Relaxed structures from a DFT study of these cases:
- P on Si's site with added H near the interface of HfO2/SiO2 on Si0.75Ge0.25(001) strained to Si
- P on Si's site near the interface of HfO2/SiO2 on Si0.75Ge0.25(001) strained to Si

They can include metastable forms and reference structures, such as a clean host or a free molecule. Learned potentials proposed many of the starting structures, and made any amorphous part.

A periodic cell (Ge22H5Hf33O130PSi99, charge +2), relaxed in r2SCAN:
290
Lattice="10.8885 0 0 0 10.8885 0 1.0626 -0.3853 38.1647" pbc="T T T"
O 2.848 2.778 0.114
Si 4.057 3.873 0.212
O 8.314 8.153 0.161
Si 9.485 9.281 0.189
Si 1.597 1.759 0.316
Si 2.005 7.063 0.277
Si 4.077 9.401 0.261
Si 7.212 6.988 0.39
Si 7.512 1.813 0.471
Si 9.152 3.584 0.471
Ge 2.834 0.067 1.526
Si 0.253 8.145 1.488
Si 8.527 0.066 1.624
Si 5.687 2.784 1.601
Si 3.082 5.518 1.629
Ge 5.592 8.189 1.614
Ge 8.312 5.398 1.723
Ge 0.069 2.762 1.755
Si 4.298 1.381 2.923
Si 9.816 6.799 2.947
Ge 7.023 9.626 2.946
Ge 1.562 4.223 2.976
Si 1.529 9.531 2.953
Si 6.926 4.104 3.123
Si 4.343 6.819 3.098
Si 9.772 1.305 3.166
Ge 2.931 2.744 4.336
Ge 8.405 8.172 4.324
Si 5.616 0.045 4.357
Si 8.355 2.727 4.414
Si 0.21 5.515 4.419
Si 2.919 8.211 4.353
Si 0.268 -0.036 4.452
Si 5.661 5.487 4.499
Si 6.978 1.379 5.727
Si 1.575 6.862 5.734
Si 9.746 9.529 5.749
Si 1.591 1.376 5.791
Si 4.265 4.111 5.755
Si 9.747 4.106 5.768
Si 7.051 6.847 5.809
Si 4.29 9.552 5.758
Si 2.967 0.046 7.15
Ge 8.362 0.021 7.102
Ge 5.608 2.719 7.118
Ge 2.924 5.489 7.13
Ge 11.075 8.157 7.142
Si 0.213 2.739 7.155
Si 8.419 5.485 7.15
Si 5.664 8.2 7.162
Si 9.726 1.372 8.516
Si 1.571 4.116 8.521
Ge 6.996 4.125 8.503
Si 4.318 6.814 8.537
Ge 1.566 9.572 8.523
Si 7.016 9.572 8.534
Si 4.295 1.376 8.567
Si 9.733 6.812 8.572
Si 5.673 0.033 9.928
Si 11.031 0.007 9.892
Ge 8.329 2.712 9.936
Si 2.95 2.781 9.892
Si 5.65 5.453 9.938
Si 11.129 5.467 9.905
Ge 2.963 8.176 9.931
Si 8.38 8.226 9.896
Si 1.542 1.395 11.12
Si 9.763 4.077 11.218
Si 6.965 6.899 11.227
Si 1.583 6.802 11.309
Si 4.373 9.545 11.276
Si 9.693 9.561 11.341
Si 7.003 1.325 11.404
Si 4.293 4.121 11.357
Ge 8.604 5.73 12.45
Ge 2.947 0.09 12.471
Ge 11.06 2.647 12.556
Si 2.962 5.525 12.737
Si 11.134 8.209 12.653
Si 8.323 -0.048 12.835
P 5.595 2.666 12.754
Ge 5.673 8.189 12.762
H 7.432 4.842 13.375
Ge 1.532 4.07 13.906
Si 1.657 9.61 13.883
Si 4.242 1.3 14.066
Si 9.776 1.298 14.066
Si 9.814 6.916 14.12
Si 4.209 6.931 14.197
Si 6.725 3.856 14.377
Ge 7.014 9.488 14.382
Si 0.55 0.17 15.316
Si 2.635 2.533 15.254
Si 10.871 5.186 15.252
Si 8.683 2.86 15.369
Si 3.24 8.789 15.389
Si 5.059 10.425 15.427
Si 5.718 5.744 15.513
Si 8.217 7.77 15.636
O 1.609 1.352 15.715
O 9.673 4.125 15.705
O 7.116 6.559 15.72
H 0.73 5.749 16.388
O 3.074 3.31 16.593
O 8.193 2.103 16.711
O 11.17 10.247 16.705
H 5.298 0.03 16.811
O 2.443 8.656 16.83
O 5.056 5.509 16.959
O 8.817 7.982 17.132
Si 1.236 9.357 17.711
O 6.489 3.592 17.9
Si 7.836 2.715 18.193
Si 2.589 3.349 18.158
O 1.065 3.953 18.23
O 10.024 5.87 18.16
Si 5.317 4.644 18.317
O 11.164 8.225 18.332
Si 9.745 7.45 18.389
O 9.224 3.447 18.632
O 2.664 1.852 18.718
O 3.842 4.164 18.815
Si 10.502 4.463 18.848
O 1.917 10.247 18.859
O 7.337 1.567 19.177
O 5.985 5.526 19.474
Si 2.051 0.741 19.721
O 8.971 7.713 19.796
O 0.56 1.285 20.068
O 6.645 10.079 20.148
Si 7.499 0.557 20.438
O 10.732 4.715 20.4
O 9.109 0.302 20.532
O 2.93 0.556 21.044
Si 6.405 5.175 21.012
Si 10.362 1.038 21.224
O 7.845 4.502 21.239
Si 9.191 7.989 21.397
Hf 5.99 8.811 21.509
O 5.289 4.147 21.611
O 6.405 6.662 21.671
O 10.386 8.941 21.689
O 7.08 1.198 21.842
O 3.254 5.742 21.819
Hf 9.718 4.458 22.036
O 4.14 8.215 21.991
O 10.017 2.42 22.065
O 9.315 6.578 22.24
O 7.867 8.587 22.225
O 2.863 3.123 22.329
O 1.547 7.682 22.3
Si 3.889 4.355 22.366
O 10.981 0.26 22.501
Si 3.014 7.176 22.519
O 5.364 10.287 22.755
Hf 3.159 1.022 22.976
O 11.301 4.814 23.312
Hf 0.685 9.216 23.275
O 2.57 9.941 23.444
Hf 7.586 6.653 23.519
Hf 6.575 0.841 23.735
O 4.906 1.961 23.767
O 1.578 1.795 23.881
O 3.834 4.599 24.017
O 6.475 5.018 23.972
Hf 10.426 1.519 24.141
O 8.865 4.86 24.11
O 8.404 1.976 24.178
O 3.352 7.211 24.194
O 5.876 7.629 24.185
Hf 1.844 3.813 24.344
Hf 4.422 9.196 24.31
O 11.466 7.813 24.812
Hf 10.433 6.022 24.913
O 10.637 10.58 24.899
O 8.742 7.453 24.96
Hf 5.038 5.923 25.142
O 6.21 10.138 25.07
O 3.706 0.327 25.21
Hf 7.497 3.603 25.177
O 10.999 3.066 25.419
O 1.384 5.468 25.636
O 6.581 1.664 25.727
Hf 4.543 2.196 25.904
O 2.712 2.994 26.06
O 5.584 4.009 26.076
Hf 2.153 7.307 26.175
O 3.712 8.763 26.2
O 6.702 6.261 26.472
O 3.761 6.019 26.666
O 8.594 9.76 26.691
O 9.791 5.981 26.78
Hf 6.807 -0.265 26.942
O 1.447 0.764 27.01
Hf 8.295 7.58 26.959
O 1.273 9.105 27.029
Hf 10.513 10.407 26.957
O 7.994 3.747 27.065
Hf 3.007 10.464 27.073
O 9.917 1.443 27.186
Hf 0.931 2.703 27.325
O 4.686 0.865 27.514
O 6.497 8.786 27.723
Hf 6.506 4.905 28.049
O 1.939 6.888 28.232
O 9.967 7.933 28.189
O 7.264 1.116 28.362
O 10.384 3.899 28.367
Hf 8.871 2.481 28.538
O 2.24 3.773 28.48
O 4.904 3.637 28.588
Hf 3.371 5.457 28.649
O 8.015 6.162 28.708
Hf 9.948 5.839 28.919
O 5.219 6.363 29.007
O 2.76 9.707 29.026
O 10.614 10.322 29.037
Hf 0.829 8.499 29.139
Hf 5.595 1.867 29.365
O 0.919 1.852 29.507
O 7.293 3.459 29.561
Hf 5.765 8.302 29.555
O 5.404 10.455 29.81
O 3.729 1.489 30.061
O 11.064 6.924 30.28
O 9.271 1.869 30.436
Hf 2.353 2.95 30.361
O 2.907 5.095 30.539
O 7.382 8.185 30.533
Hf 10.894 0.477 30.746
Hf 3.604 10.342 30.675
O 9.53 4.655 30.898
O 4.396 8.447 31.049
O 0.916 9.349 31.048
O 5.849 2.489 31.397
Hf 7.923 3.229 31.551
O 1.944 0.846 31.762
O 1.05 3.677 31.81
Si 10.572 4.492 32.112
Si 7.705 8.393 32.102
O 3.496 3.365 32.233
O 7.07 4.915 32.233
Hf 11.156 7.853 32.293
O 9.876 0.08 32.439
O 2.386 7.199 32.422
O 9.165 7.834 32.38
O 7.452 9.942 32.47
Hf 2.508 5.171 32.609
Si 4.828 2.587 32.669
O 7.801 1.698 32.801
O 11.227 5.8 32.785
O 6.491 7.579 32.917
O 3.212 9.825 32.859
Si 8.401 0.234 33.076
Si 2.748 0.463 33.146
O 4.26 1.108 33.058
O 4.716 5.928 33.1
Hf 4.05 7.938 33.113
O 9.752 3.572 33.214
Si 6.366 5.926 33.241
O 5.438 3.311 34.003
O 11.207 8.704 34.094
O 1.925 0.769 34.468
O 2.424 5.17 34.581
O 8.259 0.047 34.705
O 7.179 5.826 34.66
Si 9.972 3.422 34.867
O 3.412 7.589 34.982
O 11.499 2.875 35.222
O 8.788 2.494 35.431
O 9.634 4.898 35.423
O 9.259 7.458 35.413
O 3.484 2.535 35.503
Si 5.11 2.787 35.521
Si 10.762 8.121 35.515
Si 1.95 1.956 35.575
Si 8.487 6.046 35.601
Si 2.433 6.426 35.589
Si 7.8 1.227 35.701
O 6.188 1.557 35.678
O 11.821 6.964 35.911
O 5.446 3.784 36.782
O 10.814 9.205 36.769
O 1.852 1.27 37.05
O 2.851 5.848 37.067
O 7.875 5.972 37.115
O 8.115 0.759 37.216
H 5.797 9.59 37.227
H 10.735 3.655 37.336
O 4.019 7.921 37.974

A periodic cell (Ge22H5Hf33O130PSi99, charge +2), relaxed in r2SCAN:
290
Lattice="10.8885 0 0 0 10.8885 0 1.0626 -0.3853 38.1647" pbc="T T T"
O 2.83 2.796 0.121
Si 4.037 3.892 0.19
O 8.306 8.159 0.168
Si 9.47 9.294 0.168
Si 1.58 1.776 0.304
Si 1.992 7.074 0.258
Si 4.067 9.418 0.251
Si 7.202 6.996 0.373
Si 7.494 1.825 0.452
Si 9.141 3.598 0.455
Ge 2.822 0.081 1.54
Si 0.243 8.165 1.487
Si 8.508 0.079 1.624
Si 5.672 2.81 1.591
Si 3.059 5.531 1.633
Ge 5.583 8.207 1.624
Ge 8.302 5.404 1.732
Ge 0.05 2.78 1.768
Si 4.289 1.413 2.908
Si 9.804 6.816 2.931
Ge 7.014 9.64 2.945
Ge 1.548 4.237 2.972
Si 1.507 9.548 2.955
Si 6.899 4.118 3.121
Si 4.322 6.835 3.093
Si 9.75 1.317 3.166
Si 5.607 0.081 4.363
Si 8.321 2.737 4.42
Ge 2.92 2.76 4.364
Si 0.181 5.525 4.433
Si 2.9 8.23 4.364
Ge 8.397 8.183 4.353
Si 0.246 -0.022 4.467
Si 5.637 5.504 4.51
Si 1.553 6.875 5.734
Si 4.274 9.595 5.737
Si 1.566 1.393 5.801
Si 6.972 1.385 5.753
Si 4.251 4.131 5.773
Si 9.701 4.116 5.756
Si 7.026 6.861 5.818
Si 9.734 9.543 5.772
Si 11.044 2.75 7.148
Si 5.652 8.268 7.146
Ge 8.349 0.02 7.166
Si 2.958 0.067 7.168
Ge 5.602 2.737 7.154
Ge 2.888 5.505 7.161
Si 8.393 5.489 7.172
Ge 11.059 8.166 7.182
Si 1.486 4.121 8.501
Ge 6.987 4.136 8.539
Si 4.308 6.894 8.481
Ge 1.564 9.591 8.536
Si 4.282 1.392 8.588
Si 9.718 1.386 8.561
Si 9.704 6.815 8.594
Si 6.999 9.566 8.595
Si 2.875 2.81 9.837
Si 11.077 5.459 9.948
Si 5.621 5.56 9.871
Si 11.044 0.007 9.953
Si 5.671 0.063 9.986
Ge 8.32 2.714 10.012
Ge 2.952 8.194 9.964
Si 8.358 8.188 9.97
Si 4.172 4.268 11.146
Si 1.585 1.397 11.156
Si 9.717 4.107 11.296
Si 1.543 6.818 11.315
Si 6.979 6.818 11.295
Si 4.382 9.543 11.302
Si 9.727 9.509 11.376
Si 7.057 1.275 11.494
H 5.042 3.38 11.965
Ge 3.013 0.114 12.566
Ge 11.073 2.645 12.585
Ge 8.316 5.423 12.723
Si 2.953 5.551 12.67
Si 11.105 8.153 12.709
Ge 5.69 8.169 12.788
Si 8.39 -0.089 12.866
P 6.236 2.144 13.414
Ge 1.615 4.055 13.877
Si 1.688 9.555 13.893
Si 9.809 1.293 14.1
Si 9.767 6.779 14.105
Si 4.379 1.215 14.223
Si 4.23 6.858 14.177
Si 7.081 4.029 14.279
Ge 7.042 9.467 14.399
Si 0.602 0.15 15.323
Si 2.708 2.508 15.261
Si 11.016 5.192 15.294
Si 8.836 2.949 15.44
Si 3.246 8.672 15.416
Si 5.817 5.692 15.48
Si 5.054 10.271 15.541
O 1.658 1.339 15.699
Si 8.265 7.759 15.656
O 7.082 6.654 15.846
O 9.984 4.043 15.892
H 0.91 5.86 16.352
O 3.06 3.328 16.598
O 8.278 2.144 16.734
O 11.227 10.233 16.719
O 2.424 8.546 16.847
O 5.086 5.4 16.893
H 5.322 10.662 16.953
O 8.883 8.02 17.141
Si 1.271 9.326 17.725
O 6.522 3.564 17.964
Si 7.884 2.709 18.213
Si 2.608 3.355 18.165
O 10.06 5.884 18.151
O 1.093 3.964 18.273
Si 5.34 4.623 18.297
Si 9.772 7.459 18.402
O 11.182 8.248 18.412
O 2.691 1.853 18.716
O 9.247 3.46 18.705
O 3.867 4.161 18.82
O 1.997 10.228 18.84
Si 10.526 4.482 18.857
O 7.395 1.528 19.166
O 5.983 5.545 19.449
Si 2.086 0.725 19.698
O 8.974 7.691 19.807
O 0.582 1.242 20.04
O 6.664 10.058 20.139
Si 7.528 0.53 20.428
O 10.748 4.764 20.412
O 9.133 0.259 20.546
O 2.953 0.55 21.035
Si 6.399 5.177 20.982
Si 10.389 1.017 21.202
O 7.84 4.511 21.235
Si 9.191 7.975 21.403
Hf 5.995 8.797 21.491
O 5.289 4.145 21.592
O 6.394 6.655 21.665
O 10.375 8.937 21.709
O 7.1 1.177 21.83
O 3.253 5.738 21.815
O 10.034 2.406 22.036
Hf 9.716 4.449 22.014
O 4.144 8.212 22.02
O 7.86 8.57 22.227
O 2.862 3.118 22.317
Si 3.891 4.348 22.35
O 9.32 6.57 22.256
O 1.547 7.679 22.297
O 11.023 0.259 22.487
Si 3.012 7.167 22.52
O 5.374 10.275 22.743
Hf 3.16 1.017 22.958
O 11.294 4.8 23.308
Hf 0.689 9.213 23.271
O 2.576 9.937 23.442
Hf 7.579 6.633 23.507
Hf 6.58 0.83 23.715
O 4.909 1.95 23.75
O 1.587 1.795 23.88
O 3.837 4.584 24.006
O 6.469 4.999 23.974
Hf 10.432 1.52 24.111
O 8.86 4.849 24.108
O 8.409 1.974 24.164
O 3.343 7.194 24.196
O 5.872 7.609 24.19
Hf 1.845 3.81 24.331
Hf 4.426 9.181 24.29
O 11.46 7.81 24.808
Hf 10.428 6.017 24.895
O 10.63 10.585 24.886
O 8.731 7.442 24.952
Hf 5.033 5.911 25.137
O 6.211 10.128 25.058
O 3.708 0.324 25.206
Hf 7.5 3.593 25.169
O 10.997 3.055 25.41
O 1.376 5.462 25.628
O 6.582 1.654 25.714
Hf 4.54 2.19 25.883
O 2.712 2.993 26.055
O 5.583 3.999 26.083
Hf 2.148 7.302 26.163
O 3.707 8.758 26.187
O 6.694 6.257 26.474
O 3.754 6.01 26.663
O 8.595 9.754 26.681
O 9.784 5.976 26.768
Hf 6.811 -0.265 26.922
Hf 8.29 7.573 26.943
Hf 10.512 10.407 26.939
O 1.445 0.762 27.005
O 1.269 9.103 27.02
O 7.989 3.742 27.063
Hf 3.009 10.461 27.054
O 9.915 1.439 27.186
Hf 0.927 2.701 27.306
O 4.68 0.873 27.509
O 6.492 8.79 27.715
Hf 6.499 4.901 28.042
O 1.929 6.883 28.224
O 9.964 7.926 28.178
O 7.257 1.112 28.355
O 10.38 3.895 28.361
Hf 8.865 2.478 28.527
O 2.231 3.771 28.475
O 4.892 3.646 28.601
Hf 3.366 5.454 28.64
O 8.013 6.153 28.704
Hf 9.945 5.837 28.9
O 5.211 6.367 29.004
O 2.758 9.699 29.013
O 10.608 10.317 29.027
Hf 0.824 8.497 29.123
Hf 5.585 1.863 29.349
O 0.911 1.848 29.507
Hf 5.758 8.305 29.54
O 7.283 3.451 29.556
O 5.391 10.454 29.806
O 3.72 1.486 30.059
Hf 2.345 2.948 30.349
O 11.054 6.925 30.275
O 9.26 1.864 30.432
O 2.891 5.099 30.534
O 7.374 8.189 30.523
Hf 10.884 0.473 30.732
Hf 3.589 10.339 30.662
O 9.52 4.648 30.893
O 4.389 8.446 31.045
O 0.917 9.348 31.037
O 5.843 2.479 31.392
Hf 7.914 3.224 31.535
O 1.935 0.843 31.761
O 1.043 3.675 31.806
Si 10.564 4.49 32.103
Si 7.696 8.395 32.09
O 3.489 3.366 32.225
O 7.062 4.91 32.227
Hf 11.147 7.85 32.269
O 9.869 0.075 32.434
O 2.376 7.199 32.417
O 9.155 7.836 32.376
O 7.441 9.942 32.467
Hf 2.497 5.171 32.593
Si 4.819 2.586 32.657
O 7.798 1.701 32.805
O 11.217 5.799 32.778
O 6.484 7.578 32.907
O 3.209 9.826 32.859
Si 8.395 0.233 33.066
Si 2.74 0.462 33.14
O 4.249 1.115 33.07
O 4.708 5.927 33.094
Hf 4.044 7.939 33.093
O 9.747 3.573 33.213
Si 6.356 5.925 33.227
O 5.427 3.316 33.992
O 11.202 8.703 34.079
O 1.915 0.769 34.466
O 2.413 5.171 34.573
O 8.25 0.048 34.7
O 7.169 5.828 34.651
Si 9.963 3.425 34.858
O 3.407 7.595 34.976
O 11.488 2.88 35.224
O 8.783 2.498 35.436
O 9.624 4.9 35.425
O 9.251 7.46 35.411
O 3.473 2.538 35.507
Si 5.098 2.793 35.504
Si 10.755 8.123 35.495
Si 1.939 1.961 35.562
Si 8.477 6.049 35.585
Si 2.426 6.433 35.57
Si 7.789 1.232 35.686
O 6.178 1.568 35.678
O 11.816 6.974 35.913
O 5.426 3.796 36.767
O 10.797 9.213 36.753
O 1.836 1.28 37.046
O 2.844 5.856 37.056
O 7.863 5.982 37.105
O 8.098 0.76 37.208
H 5.779 9.61 37.214
H 10.739 3.681 37.331
O 4.017 7.929 37.978

A periodic cell (Ge22H5Hf33O130PSi99, charge +2), relaxed in r2SCAN:
290
Lattice="10.8885 0 0 0 10.8885 0 1.0626 -0.3853 38.1647" pbc="T T T"
O 2.839 2.775 0.12
Si 4.045 3.873 0.192
O 8.312 8.144 0.168
Si 9.476 9.279 0.168
Si 4.073 9.4 0.243
Si 1.585 1.759 0.298
Si 1.996 7.056 0.253
Si 7.501 1.808 0.445
Si 9.147 3.58 0.447
Si 7.206 6.982 0.37
Ge 2.826 0.061 1.532
Si 0.248 8.146 1.483
Si 8.511 0.064 1.62
Si 5.681 2.784 1.594
Si 3.064 5.513 1.629
Ge 5.586 8.19 1.619
Ge 8.307 5.385 1.724
Ge 0.055 2.763 1.761
Si 4.292 1.383 2.905
Si 9.809 6.795 2.925
Ge 7.016 9.624 2.939
Ge 1.552 4.218 2.968
Si 1.515 9.528 2.95
Si 6.913 4.097 3.118
Si 4.328 6.816 3.088
Si 9.755 1.301 3.161
Ge 8.4 8.164 4.339
Si 5.605 0.047 4.366
Ge 2.927 2.739 4.355
Si 8.338 2.721 4.426
Si 0.187 5.507 4.428
Si 2.904 8.206 4.361
Si 0.252 -0.04 4.457
Si 5.646 5.481 4.499
Si 6.966 1.37 5.735
Si 1.557 6.855 5.733
Si 1.574 1.373 5.788
Si 4.256 4.114 5.762
Si 9.725 4.101 5.77
Si 7.034 6.838 5.805
Si 9.736 9.525 5.755
Si 4.276 9.552 5.752
Ge 8.341 0.001 7.134
Ge 5.605 2.723 7.142
Si 2.951 0.042 7.157
Si 0.199 2.737 7.162
Ge 2.897 5.479 7.155
Si 8.402 5.482 7.167
Ge 11.057 8.147 7.168
Si 5.649 8.201 7.162
Si 9.711 1.374 8.512
Si 1.532 4.113 8.543
Ge 6.991 4.126 8.522
Si 4.307 6.817 8.527
Ge 1.555 9.569 8.527
Si 4.279 1.371 8.563
Si 9.712 6.805 8.595
Si 7.001 9.535 8.559
Si 5.664 0.027 9.928
Si 11.006 -0.002 9.906
Si 2.929 2.776 9.894
Si 5.644 5.484 9.949
Ge 8.359 2.728 9.965
Si 11.079 5.442 9.954
Ge 2.948 8.17 9.95
Si 8.339 8.174 9.955
Si 1.52 1.39 11.113
Si 4.294 4.115 11.325
Si 9.658 4.164 11.307
Si 1.551 6.801 11.316
Si 7.008 6.796 11.311
Si 4.363 9.543 11.271
Si 9.665 9.548 11.349
Si 6.983 1.352 11.378
Ge 2.926 0.093 12.497
Ge 11.036 2.67 12.549
P 5.606 2.709 12.685
Si 2.971 5.532 12.72
Si 11.061 8.159 12.68
Si 8.313 -0.015 12.823
Ge 8.171 5.323 12.816
Ge 5.684 8.182 12.754
Ge 1.526 4.092 13.882
Si 1.62 9.573 13.86
Si 4.269 1.342 14.016
Si 9.678 6.798 14.014
Si 9.77 1.322 14.065
Si 4.229 6.923 14.187
Ge 7.022 9.508 14.357
Si 6.653 3.742 14.54
Si 2.637 2.538 15.226
Si 10.872 5.224 15.242
Si 0.551 0.168 15.303
H 5.782 2.723 15.318
Si 8.705 2.906 15.405
Si 3.239 8.784 15.358
Si 5.046 10.446 15.378
Si 5.777 5.74 15.508
Si 8.254 7.783 15.626
O 1.609 1.356 15.675
O 9.772 4.104 15.768
O 7.071 6.684 15.809
H 0.763 5.831 16.336
O 3.064 3.317 16.566
O 11.196 10.258 16.704
H 5.279 0.049 16.764
O 8.292 2.104 16.759
O 2.466 8.664 16.815
O 5.058 5.516 16.945
O 8.886 8.025 17.109
Si 1.267 9.364 17.7
O 6.56 3.641 17.909
Si 2.616 3.358 18.136
Si 7.886 2.739 18.208
O 1.101 3.979 18.242
O 10.054 5.89 18.151
Si 5.346 4.659 18.291
Si 9.781 7.472 18.372
O 11.204 8.239 18.35
O 2.682 1.858 18.694
O 9.263 3.469 18.692
O 3.883 4.146 18.796
Si 10.539 4.492 18.848
O 1.952 10.251 18.852
O 7.35 1.605 19.195
O 5.978 5.552 19.468
Si 2.074 0.751 19.697
O 8.993 7.724 19.781
O 0.582 1.293 20.051
O 6.659 10.099 20.136
Si 7.518 0.573 20.428
O 10.769 4.766 20.403
O 9.127 0.308 20.519
O 2.949 0.575 21.029
Si 6.404 5.19 20.994
Si 10.38 1.05 21.2
O 7.849 4.53 21.239
Si 9.2 7.998 21.38
Hf 6.001 8.823 21.481
O 5.298 4.155 21.607
O 6.399 6.674 21.667
O 10.387 8.957 21.688
O 7.108 1.199 21.844
O 3.265 5.756 21.811
O 10.029 2.432 22.045
Hf 9.729 4.475 22.006
O 4.152 8.232 22.018
O 9.326 6.594 22.237
O 7.869 8.593 22.205
O 2.865 3.138 22.321
O 1.555 7.696 22.29
Si 3.897 4.366 22.354
O 11.003 0.277 22.482
Si 3.02 7.186 22.514
O 5.38 10.294 22.74
Hf 3.163 1.035 22.954
O 11.304 4.825 23.304
Hf 0.692 9.231 23.26
O 2.576 9.957 23.434
Hf 7.588 6.654 23.497
Hf 6.582 0.847 23.723
O 4.912 1.968 23.754
O 1.586 1.809 23.873
O 3.84 4.605 24.008
O 6.478 5.021 23.97
Hf 10.432 1.535 24.11
O 8.868 4.87 24.1
O 8.411 1.99 24.172
O 3.35 7.212 24.191
O 5.881 7.628 24.189
Hf 1.849 3.824 24.328
Hf 4.431 9.197 24.284
O 11.467 7.826 24.8
Hf 10.435 6.034 24.893
O 8.738 7.46 24.947
O 10.635 10.597 24.881
Hf 5.042 5.93 25.133
O 6.214 10.142 25.058
O 3.712 0.338 25.203
Hf 7.507 3.613 25.165
O 11.001 3.073 25.405
O 1.382 5.478 25.626
O 6.585 1.67 25.718
Hf 4.545 2.205 25.884
O 2.715 3.006 26.05
O 5.59 4.016 26.077
Hf 2.155 7.317 26.157
O 3.713 8.772 26.182
O 6.701 6.269 26.472
O 3.761 6.026 26.658
O 8.599 9.767 26.679
O 9.787 5.988 26.764
Hf 6.813 -0.256 26.923
Hf 8.295 7.585 26.94
Hf 10.517 10.419 26.933
O 1.449 0.774 27
O 1.273 9.114 27.015
Hf 3.014 10.474 27.05
O 7.995 3.753 27.06
O 9.92 1.452 27.179
Hf 0.931 2.713 27.3
O 4.685 0.881 27.507
O 6.498 8.798 27.712
Hf 6.503 4.91 28.038
O 1.934 6.895 28.219
O 9.967 7.936 28.176
O 7.263 1.12 28.354
O 10.385 3.905 28.358
Hf 8.87 2.488 28.523
O 2.235 3.78 28.47
O 4.898 3.649 28.59
Hf 3.368 5.465 28.632
O 8.017 6.162 28.701
Hf 9.948 5.847 28.896
O 5.215 6.373 29
O 2.761 9.709 29.009
O 10.614 10.327 29.021
Hf 0.828 8.506 29.119
Hf 5.59 1.871 29.345
O 0.917 1.857 29.502
Hf 5.763 8.309 29.536
O 7.287 3.459 29.553
O 5.397 10.458 29.801
O 3.726 1.493 30.056
Hf 2.351 2.955 30.343
O 11.059 6.932 30.272
O 9.266 1.872 30.428
O 2.899 5.106 30.528
O 7.378 8.189 30.52
Hf 10.89 0.481 30.727
Hf 3.596 10.345 30.657
O 9.523 4.654 30.891
O 4.394 8.45 31.041
O 0.92 9.354 31.033
O 5.848 2.486 31.389
Hf 7.919 3.229 31.531
O 1.941 0.848 31.756
O 1.049 3.681 31.799
Si 10.569 4.494 32.1
Si 7.7 8.399 32.086
O 3.494 3.372 32.22
O 7.067 4.915 32.223
Hf 11.15 7.856 32.265
O 9.874 0.079 32.427
O 2.379 7.205 32.412
O 9.159 7.842 32.374
O 7.444 9.947 32.457
Hf 2.502 5.176 32.585
Si 4.823 2.591 32.653
O 7.802 1.705 32.8
O 11.221 5.804 32.775
O 6.488 7.583 32.906
O 3.214 9.829 32.855
Si 8.399 0.236 33.058
Si 2.745 0.465 33.134
O 4.254 1.119 33.066
O 4.712 5.931 33.088
Hf 4.047 7.943 33.09
O 9.755 3.573 33.208
Si 6.36 5.93 33.223
O 5.431 3.317 33.992
O 11.206 8.702 34.078
O 1.92 0.77 34.46
O 2.417 5.168 34.565
O 7.172 5.829 34.647
O 8.256 0.045 34.691
Si 9.969 3.423 34.854
O 3.412 7.591 34.973
O 11.494 2.879 35.221
O 8.789 2.494 35.432
O 9.628 4.896 35.422
O 9.256 7.457 35.409
O 3.479 2.536 35.506
Si 5.104 2.789 35.501
Si 10.76 8.118 35.493
Si 1.944 1.959 35.558
Si 8.481 6.046 35.581
Si 2.431 6.428 35.564
Si 7.795 1.227 35.678
O 6.184 1.563 35.67
O 11.821 6.968 35.908
O 5.435 3.784 36.771
O 10.801 9.204 36.754
O 1.841 1.273 37.039
O 2.847 5.843 37.048
O 7.866 5.973 37.1
O 8.103 0.75 37.199
H 5.786 9.591 37.207
H 10.745 3.664 37.324
O 4.022 7.91 37.973
